Relaxed point defects in Re3W5Mo4Si24 (C2/m)

Each is one defect in a periodic cell, named by the atoms that it adds and removes. Nearby atoms may have rearranged, and its site needn't be the most stable one. Unless it was free, the lattice is the bulk crystal's, which may come from another functional.

One interstitial H atom (HMo4Re3Si24W5), relaxed in r2SCAN with the lattice free:
37
Lattice="-3.9029 -0.0028 6.8015 7.8172 -4.5284 0.0088 19.5372 0.0027 -6.7878" pbc="T T T"
Mo 19.519 -2.28 -4.506
Si 22.105 -2.273 -4.507
W 15.604 -0.024 -4.514
Si 18.239 -0.036 -4.518
Si 10.417 -2.265 -2.227
Si 13.004 -2.289 -2.246
Mo 15.61 -2.285 -2.242
Si 18.226 -2.311 -2.246
Si 20.82 -2.281 -2.239
Si 9.082 -0.018 -2.247
Re 11.705 -0.019 -2.244
Si 14.302 -0.031 -2.233
Si 16.939 -0.119 -2.142
Si 6.503 -2.291 -0.003
Si 9.1 -2.283 0.027
W 11.705 -2.281 0.031
Si 14.31 -2.284 0.028
Si 16.915 -2.293 0.029
W 19.522 -2.288 0.033
Si 2.605 -0.015 0.045
Si 5.186 -0.014 0.011
W 7.796 -0.02 0.015
Si 10.405 -0.021 0.02
Si 12.999 -0.021 0.025
Re 15.614 -0.019 0.028
Si 5.234 -2.182 2.188
Si 14.339 -4.524 2.302
Mo 7.789 -2.285 2.286
Si 10.397 -2.285 2.297
Si 13.009 -2.288 2.296
Si 1.269 -0.014 2.288
Re 3.89 -0.021 2.292
Si 9.088 -0.025 2.286
H 4.784 -3.41 3.413
Mo 3.885 -2.28 4.559
W -0.027 -0.026 4.555
Si 2.593 -0.024 4.552
